Relaxed surfaces of Zn3Mg7As10Cs10 (C222)

Miller indices refer to the conventional cell with roughly a = 6.4 Å, b = 32.1 Å, c = 8.6 Å. A slab's termination, or an adsorbate's site, needn't be the most stable one. Unless it was free, the lattice is the bulk crystal's, which may come from another functional.

A (001) slab (20 As, 20 Cs, 14 Mg and 6 Zn atoms), relaxed in r2SCAN+rVV10:
60
Lattice="6.4087 0 0 -3.2043 16.0128 0 0 0 31.081" pbc="T T F"
Cs 1.599 1.59 8.155
Cs 4.811 4.839 8.158
Cs 1.602 8.006 8.173
Cs -1.606 11.173 8.158
Cs 1.605 14.423 8.155
As 4.849 1.573 9.815
As 1.65 4.853 9.816
As -1.602 8.006 9.82
As 1.554 11.16 9.816
As -1.645 14.44 9.815
Mg 0.003 3.206 11.25
Mg 0.002 6.432 11.249
Zn 3.206 6.427 11.249
Zn -0.001 9.585 11.249
Mg 3.203 9.581 11.249
Mg 3.201 12.807 11.25
Zn 0 0 11.252
Mg 3.204 0 11.252
Mg 3.207 3.218 11.25
Mg -0.003 12.795 11.25
As 1.564 1.574 12.694
As 4.765 4.852 12.69
As 1.602 8.006 12.684
As -1.561 11.161 12.69
As 1.64 14.439 12.694
Cs 4.811 1.596 14.323
Cs 1.603 4.838 14.319
Cs -1.602 8.006 14.298
Cs 1.601 11.175 14.319
Cs -1.607 14.417 14.323
Cs 1.598 1.596 16.758
Cs 4.806 4.838 16.762
Cs 1.602 8.006 16.783
Cs -1.601 11.175 16.762
Cs 1.607 14.417 16.758
As 4.845 1.574 18.387
As 1.644 4.852 18.391
As -1.602 8.006 18.397
As 1.561 11.161 18.391
As -1.64 14.439 18.387
Zn 0 0 19.829
Mg 3.204 0 19.829
Mg -0.003 3.206 19.831
Mg 3.202 3.218 19.831
Mg -0.002 6.432 19.832
Zn 3.203 6.427 19.832
Zn 0.001 9.585 19.832
Mg 3.206 9.581 19.832
Mg 0.003 12.795 19.831
Mg 3.208 12.807 19.831
As 1.56 1.573 21.266
As 4.758 4.853 21.265
As 1.602 8.006 21.261
As -1.554 11.16 21.265
As 1.645 14.44 21.266
Cs 4.809 1.59 22.926
Cs 1.598 4.839 22.923
Cs -1.602 8.006 22.908
Cs 1.606 11.173 22.923
Cs -1.605 14.423 22.926

A (010) slab (10 As, 10 Cs, 7 Mg and 3 Zn atoms), relaxed in r2SCAN+rVV10:
30
Lattice="6.4087 0 0 0 8.5689 0 0 0 32.3928" pbc="T T F"
Cs 1.686 2.132 7.195
As 4.94 1.112 8.18
Mg 3.427 0.119 9.917
Zn 6.178 0.26 10.027
Cs 1.551 5.558 10.979
Cs 4.776 3.257 11.231
As 1.58 1.369 11.312
As 4.817 7.065 11.433
Mg 6.389 8.532 13.019
Mg 3.196 8.511 13.051
Cs 1.589 3.078 14.54
As 4.754 1.445 14.612
Cs 4.781 5.46 14.64
As 1.611 7.09 14.642
Zn 3.189 0 16.196
Mg 6.384 0 16.196
As 1.611 1.479 17.751
Cs 4.781 3.109 17.753
As 4.754 7.124 17.78
Cs 1.589 5.491 17.853
Mg 3.196 0.058 19.342
Mg 6.389 0.037 19.373
As 4.817 1.504 20.96
As 1.58 7.2 21.081
Cs 4.776 5.312 21.161
Cs 1.551 3.011 21.413
Zn 6.178 8.309 22.366
Mg 3.427 8.45 22.476
As 4.94 7.457 24.213
Cs 1.686 6.437 25.197

A (001) slab (30 As, 30 Cs, 21 Mg and 9 Zn atoms), relaxed in r2SCAN+rVV10 with the first 30 atoms held:
90
Lattice="6.4087 0 0 -3.2043 16.0128 0 0 0 39.6499" pbc="T T F"
Cs 1.598 1.594 16.759
Cs 4.806 4.837 16.761
Cs 1.602 8.006 16.783
Cs -1.602 11.176 16.761
Cs 1.606 14.418 16.759
As 4.845 1.575 18.391
As 1.645 4.85 18.392
As -1.602 8.006 18.398
As 1.56 11.163 18.392
As -1.64 14.438 18.391
Zn 0 0 19.825
Mg 3.204 0 19.825
Mg 0 3.205 19.825
Mg 3.204 3.218 19.825
Mg 0 6.431 19.825
Zn 3.204 6.426 19.825
Zn 0 9.587 19.825
Mg 3.204 9.582 19.825
Mg 0 12.794 19.825
Mg 3.204 12.808 19.825
As 1.564 1.575 21.259
As 4.764 4.85 21.258
As 1.602 8.006 21.252
As -1.56 11.163 21.258
As 1.64 14.438 21.259
Cs 4.811 1.594 22.891
Cs 1.602 4.837 22.889
Cs -1.602 8.006 22.867
Cs 1.602 11.176 22.889
Cs -1.606 14.418 22.891
Cs 1.599 1.59 8.155
Cs 4.811 4.839 8.158
Cs 1.602 8.006 8.173
Cs -1.606 11.173 8.158
Cs 1.605 14.423 8.155
As 4.849 1.573 9.815
As 1.65 4.853 9.816
As -1.602 8.006 9.82
As 1.554 11.16 9.816
As -1.645 14.44 9.815
Mg 0.003 3.206 11.25
Mg 0.002 6.432 11.249
Zn 3.206 6.427 11.249
Zn -0.001 9.585 11.249
Mg 3.203 9.581 11.249
Mg 3.201 12.807 11.25
Zn 0 0 11.252
Mg 3.204 0 11.252
Mg 3.207 3.218 11.25
Mg -0.003 12.795 11.25
As 1.564 1.574 12.694
As 4.765 4.852 12.69
As 1.602 8.006 12.684
As -1.561 11.161 12.69
As 1.64 14.439 12.694
Cs 4.811 1.596 14.323
Cs 1.603 4.838 14.319
Cs -1.602 8.006 14.298
Cs 1.601 11.175 14.319
Cs -1.607 14.417 14.323
Cs 1.598 1.596 25.327
Cs 4.806 4.838 25.331
Cs -1.601 11.175 25.331
Cs 1.607 14.417 25.327
Cs 1.602 8.006 25.352
As 4.845 1.574 26.956
As 1.644 4.852 26.96
As -1.602 8.006 26.966
As 1.561 11.161 26.96
As -1.64 14.439 26.956
Zn 0 0 28.398
Mg 3.204 0 28.398
Mg -0.003 3.206 28.4
Mg 3.202 3.218 28.4
Mg -0.002 6.432 28.401
Zn 3.203 6.427 28.4
Zn 0.001 9.585 28.4
Mg 3.206 9.581 28.401
Mg 0.003 12.795 28.4
Mg 3.208 12.807 28.4
As 1.56 1.573 29.835
As 4.758 4.853 29.834
As 1.602 8.006 29.83
As -1.554 11.16 29.834
As 1.645 14.44 29.835
Cs 4.809 1.59 31.495
Cs 1.598 4.839 31.492
Cs -1.602 8.006 31.477
Cs 1.606 11.173 31.492
Cs -1.605 14.423 31.495
